Relaxed structures: P41212 SiO2(100) on P-1 HfZrO4(101) [baddeleyite (-101)]

1 cell of SiO2(100) on 1 of HfZrO4(101), with [010] along [010]; the film is strained by +4.8% and −1.7% in the plane and +0.0% along its normal. The learned potential PET-MAD placed the film on the substrate, for up to three pairs of terminations. DFT then relaxed up to 6 Å on each side of the interface, with the rest of the substrate held and the rest of the film rigid, and the same atoms of each slab alone.

The interface (10 Hf, 72 O, 16 Si and 10 Zr atoms), relaxed in r2SCAN+rVV10:
108
Lattice="5.1936 0 0 0.001 6.738 0 0 0 56" pbc="T T F"
O 4.848 0.855 7.388
O 4.019 3.836 8.311
Zr 5.077 5.802 8.333
O 1.297 4.189 8.527
Zr 0.15 2.324 8.712
O 1.014 0.339 9.377
O 3.562 6.022 9.566
Hf 2.811 4.038 10.009
O 3.915 2.04 10.218
O 1.409 2.516 10.546
Hf 2.447 0.568 10.76
O 1.786 5.343 11.287
O 4.363 4.213 11.478
Zr 5.024 2.322 12.144
O 3.986 0.323 12.294
O 1.322 0.786 12.543
Zr 0.268 5.521 12.648
O 0.917 3.595 13.32
O 3.504 2.486 13.51
Hf 2.853 0.533 14.122
O 3.889 5.287 14.27
O 1.396 5.774 14.525
Hf 2.43 3.79 14.672
O 1.78 1.837 15.284
O 4.367 0.728 15.475
Zr 5.013 5.521 16.12
O 3.96 3.54 16.26
O 1.312 4.016 16.503
Zr 0.258 2.035 16.642
O 0.903 0.089 17.288
O 3.492 5.718 17.478
Hf 2.841 3.766 18.09
O 3.875 1.782 18.238
O 1.383 2.268 18.493
Hf 2.417 0.285 18.641
O 1.767 5.07 19.252
O 4.354 3.961 19.443
Zr 5 2.016 20.088
O 3.946 0.034 20.228
O 1.298 0.511 20.471
Zr 0.245 5.267 20.611
O 0.891 3.322 21.256
O 3.478 2.213 21.447
Hf 2.836 0.264 22.068
O 3.856 5.02 22.208
O 1.358 5.506 22.465
Hf 2.399 3.524 22.6
O 1.79 1.57 23.247
O 4.354 0.438 23.432
Zr 4.985 5.269 24.077
O 4.003 3.296 24.157
O 1.323 3.78 24.462
Zr 0.261 1.77 24.627
O 0.909 6.513 25.26
O 3.456 5.401 25.544
O 3.901 1.538 26.047
Hf 2.906 3.35 25.952
O 1.43 2.034 26.35
Hf 2.448 0.2 26.474
O 3.617 3.76 27.715
O 2.02 6.481 28.307
Si 3.986 4.056 29.246
O 0.025 5.109 29.316
Si 1.504 5.691 29.631
O 4.429 2.715 30.03
O 2.621 4.569 29.957
O 1.394 6.595 30.952
Si 4.488 2.423 31.62
O 3.415 1.254 31.95
O 0.828 2.111 32.014
Si 1.851 0.868 32.116
O 4.085 3.739 32.46
O 1.659 0.272 33.598
Si 3.939 4.121 34.019
O 2.41 4.601 34.235
O 5.006 5.29 34.353
Si 1.343 5.771 34.568
O 4.232 2.838 34.955
O 1.525 6.204 36.111
Si 4.415 2.4 36.496
O 0.75 1.92 36.711
O 3.347 1.232 36.828
Si 1.817 0.751 37.044
O 4.123 3.684 37.43
O 1.636 0.316 38.586
Si 3.939 4.121 38.971
O 2.41 4.601 39.187
O 5.006 5.29 39.305
Si 1.343 5.771 39.52
O 4.232 2.838 39.907
O 1.525 6.204 41.063
Si 4.415 2.4 41.448
O 0.75 1.92 41.664
O 3.347 1.232 41.781
Si 1.817 0.751 41.996
O 4.123 3.684 42.382
O 1.605 0.356 43.554
Si 3.895 4.195 43.881
O 2.36 4.635 44.018
O 4.973 5.327 44.263
Si 1.328 5.792 44.479
O 4.093 2.934 44.908
O 1.577 6.108 46.02
Si 4.43 1.945 46.075
O 0.752 1.787 46.385
O 3.277 1.175 46.751
Si 1.726 0.569 47.141
O 1.428 0.341 48.603

The strained slab of P41212 SiO2(100) alone (32 O and 16 Si atoms), relaxed in r2SCAN+rVV10:
48
Lattice="5.1936 0 0 0.001 6.738 0 0 0 34.56" pbc="T T F"
O 4.052 3.787 6.706
Si 4.413 3.996 8.153
O 0.773 4.579 8.563
O 3.455 5.184 8.99
Si 1.93 5.371 9.2
O 4.282 2.773 9.267
O 1.518 6.404 10.323
Si 4.457 2.448 10.805
O 0.807 2.037 11.127
O 3.408 1.276 11.226
Si 1.865 0.857 11.389
O 4.116 3.737 11.732
O 1.644 0.313 12.886
Si 3.949 4.133 13.283
O 2.42 4.614 13.499
O 5.016 5.302 13.617
Si 1.353 5.783 13.832
O 4.242 2.851 14.22
O 1.535 6.216 15.375
Si 4.424 2.412 15.761
O 0.76 1.933 15.976
O 3.357 1.244 16.093
Si 1.827 0.763 16.308
O 4.133 3.697 16.694
O 1.646 0.328 17.85
Si 3.949 4.133 18.236
O 2.42 4.614 18.451
O 5.016 5.302 18.569
Si 1.353 5.783 18.785
O 4.242 2.851 19.172
O 1.535 6.216 20.328
Si 4.424 2.412 20.713
O 0.76 1.933 20.928
O 3.357 1.244 21.045
Si 1.827 0.763 21.261
O 4.133 3.697 21.646
O 1.615 0.368 22.819
Si 3.905 4.207 23.145
O 2.37 4.647 23.282
O 4.983 5.339 23.528
Si 1.338 5.804 23.744
O 4.103 2.946 24.172
Si 4.44 1.957 25.339
O 1.587 6.12 25.285
O 0.762 1.799 25.649
O 3.287 1.187 26.015
Si 1.736 0.581 26.405
O 1.438 0.353 27.868

The interface (10 Hf, 72 O, 16 Si and 10 Zr atoms), relaxed in r2SCAN+rVV10:
108
Lattice="5.1936 0 0 0.001 6.738 0 0 0 53.76" pbc="T T F"
O 4.848 0.855 7.1
O 4.019 3.836 8.023
Zr 5.077 5.802 8.044
O 1.297 4.189 8.238
Zr 0.15 2.324 8.423
O 1.014 0.339 9.088
O 3.562 6.022 9.277
Hf 2.811 4.038 9.72
O 3.915 2.04 9.929
O 1.409 2.516 10.258
Hf 2.447 0.568 10.471
O 1.786 5.343 10.998
O 4.363 4.213 11.19
Zr 5.024 2.322 11.855
O 3.986 0.323 12.005
O 1.322 0.786 12.254
Zr 0.268 5.521 12.359
O 0.917 3.595 13.031
O 3.504 2.486 13.222
Hf 2.853 0.533 13.833
O 3.889 5.287 13.981
O 1.396 5.774 14.236
Hf 2.43 3.79 14.384
O 1.78 1.837 14.996
O 4.367 0.728 15.186
Zr 5.013 5.521 15.832
O 3.96 3.54 15.971
O 1.312 4.016 16.214
Zr 0.258 2.035 16.354
O 0.903 0.089 16.999
O 3.492 5.718 17.19
Hf 2.841 3.766 17.802
O 3.875 1.782 17.949
O 1.383 2.268 18.204
Hf 2.417 0.285 18.352
O 1.767 5.07 18.964
O 4.354 3.961 19.154
Zr 5 2.016 19.8
O 3.946 0.034 19.939
O 1.298 0.511 20.182
Zr 0.245 5.267 20.322
O 0.891 3.322 20.967
O 3.478 2.213 21.158
Hf 2.816 0.267 21.788
O 3.859 5.039 21.912
O 1.357 5.501 22.186
Hf 2.414 3.514 22.303
O 1.735 1.582 22.93
O 4.275 0.431 23.226
Zr 4.991 5.277 23.8
O 3.966 3.336 23.872
O 1.321 3.752 24.188
Zr 0.231 1.742 24.387
O 0.96 6.508 24.942
O 3.604 5.398 25.371
Hf 2.725 3.446 25.648
O 3.848 1.69 25.809
O 1.397 1.961 26.096
Hf 2.54 0.19 26.262
O 1.836 4.58 27.122
O 3.176 0.258 28.112
Si 1.42 4.591 28.702
O 0.188 5.656 28.822
Si 3.87 6.098 29.257
O 0.9 3.221 29.391
O 2.825 4.873 29.481
O 3.986 0.106 30.668
Si 0.869 2.901 30.992
O 1.966 1.745 31.284
O 4.541 2.521 31.361
Si 3.496 1.322 31.597
O 1.205 4.205 31.887
O 3.602 0.846 33.128
Si 1.334 4.618 33.45
O 2.864 5.099 33.666
O 0.267 5.787 33.784
Si 3.931 6.268 33.999
O 1.041 3.336 34.386
O 3.748 6.702 35.542
Si 0.858 2.898 35.927
O 4.522 2.418 36.142
O 1.926 1.73 36.259
Si 3.455 1.249 36.475
O 1.151 4.182 36.861
O 3.636 0.813 38.017
Si 1.334 4.618 38.402
O 2.864 5.099 38.618
O 0.267 5.787 38.736
Si 3.931 6.268 38.951
O 1.041 3.336 39.338
O 3.748 6.702 40.494
Si 0.858 2.898 40.879
O 4.522 2.418 41.095
O 1.926 1.73 41.211
Si 3.455 1.249 41.427
O 1.151 4.182 41.813
O 3.608 0.82 42.984
Si 1.283 4.576 43.373
O 2.801 5.101 43.624
O 0.208 5.75 43.658
Si 3.897 6.241 43.884
O 0.983 3.266 44.265
O 3.765 0.079 45.42
Si 3.456 1.534 45.928
Si 0.939 3.234 45.929
O 1.97 1.902 46.217
O 4.626 2.512 46.233
O 1.237 4.538 46.656

The strained slab of P41212 SiO2(100) alone (32 O and 16 Si atoms), relaxed in r2SCAN+rVV10:
48
Lattice="5.1936 0 0 0.001 6.738 0 0 0 32" pbc="T T F"
O 3.55 1.242 6.909
O 2.754 5.341 7.206
O 0.091 5.853 7.176
Si 1.286 4.911 7.469
Si 3.822 6.618 7.537
O 1.026 3.464 8.016
O 3.815 6.595 9.203
Si 0.906 2.872 9.543
O 2.006 1.736 9.799
O 4.605 2.359 9.781
Si 3.516 1.197 10.057
O 1.181 4.183 10.454
O 3.626 0.818 11.629
Si 1.332 4.619 12.005
O 2.861 5.1 12.221
O 0.265 5.789 12.339
Si 3.929 6.269 12.554
O 1.039 3.337 12.942
O 3.747 6.703 14.097
Si 0.856 2.899 14.483
O 4.52 2.419 14.698
O 1.924 1.731 14.815
Si 3.453 1.25 15.03
O 1.149 4.183 15.416
O 3.634 0.814 16.572
Si 1.332 4.619 16.958
O 2.861 5.1 17.174
O 0.265 5.789 17.292
Si 3.929 6.269 17.507
O 1.039 3.337 17.894
O 3.747 6.703 19.05
Si 0.856 2.899 19.435
O 4.52 2.419 19.651
O 1.924 1.731 19.767
Si 3.453 1.25 19.983
O 1.149 4.183 20.369
O 3.606 0.822 21.539
Si 1.281 4.578 21.929
O 2.799 5.102 22.18
O 0.206 5.752 22.214
Si 3.895 6.242 22.439
O 0.981 3.267 22.821
O 3.763 0.08 23.976
Si 3.454 1.535 24.483
Si 0.937 3.235 24.484
O 1.968 1.903 24.773
O 4.624 2.513 24.789
O 1.235 4.539 25.212

The interface (10 Hf, 72 O, 16 Si and 10 Zr atoms), relaxed in r2SCAN+rVV10:
108
Lattice="5.1936 0 0 0.001 6.738 0 0 0 53.76" pbc="T T F"
O 3.058 5.844 7.1
O 3.867 2.094 8.001
Hf 2.816 4.057 8.027
O 1.419 2.438 8.207
Hf 2.558 0.579 8.409
O 1.662 5.322 9.04
O 4.304 4.267 9.27
Zr 5.082 2.293 9.703
O 3.954 0.296 9.914
O 1.316 0.764 10.23
Zr 0.256 5.556 10.454
O 0.926 3.598 10.989
O 3.525 2.464 11.193
Hf 2.854 0.568 11.819
O 3.876 5.305 11.982
O 1.389 5.781 12.246
Hf 2.434 3.766 12.352
O 1.78 1.837 12.993
O 4.367 0.728 13.184
Zr 5.013 5.521 13.829
O 3.96 3.54 13.969
O 1.312 4.016 14.212
Zr 0.258 2.035 14.352
O 0.903 0.089 14.997
O 3.492 5.718 15.188
Hf 2.841 3.766 15.799
O 3.875 1.782 15.947
O 1.383 2.268 16.202
Hf 2.417 0.285 16.35
O 1.767 5.07 16.962
O 4.354 3.961 17.152
Zr 5 2.016 17.797
O 3.946 0.034 17.937
O 1.298 0.511 18.18
Zr 0.245 5.267 18.32
O 0.891 3.322 18.965
O 3.478 2.213 19.156
Hf 2.828 0.261 19.767
O 3.863 5.015 19.915
O 1.37 5.501 20.17
Hf 2.404 3.517 20.318
O 1.754 1.565 20.93
O 4.341 0.456 21.12
Zr 5 5.254 21.779
O 3.943 3.291 21.902
O 1.293 3.741 22.161
Zr 0.223 1.76 22.27
O 0.893 6.572 22.927
O 3.52 5.422 23.209
O 3.822 1.573 23.848
Hf 2.816 3.52 23.773
O 1.316 2.006 24.176
Hf 2.392 6.723 24.373
O 1.67 4.759 24.911
O 4.197 3.648 25.319
Zr 5.067 1.682 25.634
O 3.945 6.666 25.787
O 1.219 0.206 26.075
Zr 0.088 5.153 26.257
O 0.753 2.869 27.121
O 4.586 5.264 28.107
Si 1.152 2.87 28.706
O 2.376 3.943 28.841
Si 3.896 4.373 29.26
O 1.679 1.5 29.39
O 4.933 3.138 29.476
O 3.797 5.119 30.673
Si 1.714 1.179 30.991
O 0.619 0.024 31.287
O 3.237 0.799 31.357
Si 4.282 6.339 31.598
O 1.381 2.484 31.887
O 4.176 5.866 33.13
Si 1.251 2.898 33.449
O 4.915 3.379 33.665
O 2.318 4.067 33.783
Si 3.848 4.548 33.998
O 1.544 1.616 34.385
O 4.031 4.981 35.541
Si 1.726 1.178 35.926
O 3.256 0.698 36.142
O 0.658 0.01 36.258
Si 4.323 6.267 36.474
O 1.434 2.462 36.86
O 4.142 5.831 38.016
Si 1.251 2.898 38.402
O 4.915 3.379 38.617
O 2.318 4.067 38.735
Si 3.848 4.548 38.95
O 1.544 1.616 39.338
O 4.031 4.981 40.493
Si 1.726 1.178 40.879
O 3.256 0.698 41.094
O 0.658 0.01 41.211
Si 4.323 6.267 41.426
O 1.434 2.462 41.812
O 4.17 5.838 42.983
Si 1.301 2.856 43.373
O 4.978 3.381 43.624
O 2.377 4.03 43.658
Si 3.882 4.521 43.883
O 1.601 1.546 44.264
O 4.013 5.097 45.419
Si 1.645 1.514 45.928
Si 4.322 6.552 45.927
O 0.615 0.182 46.216
O 3.152 0.792 46.233
O 1.348 2.818 46.656
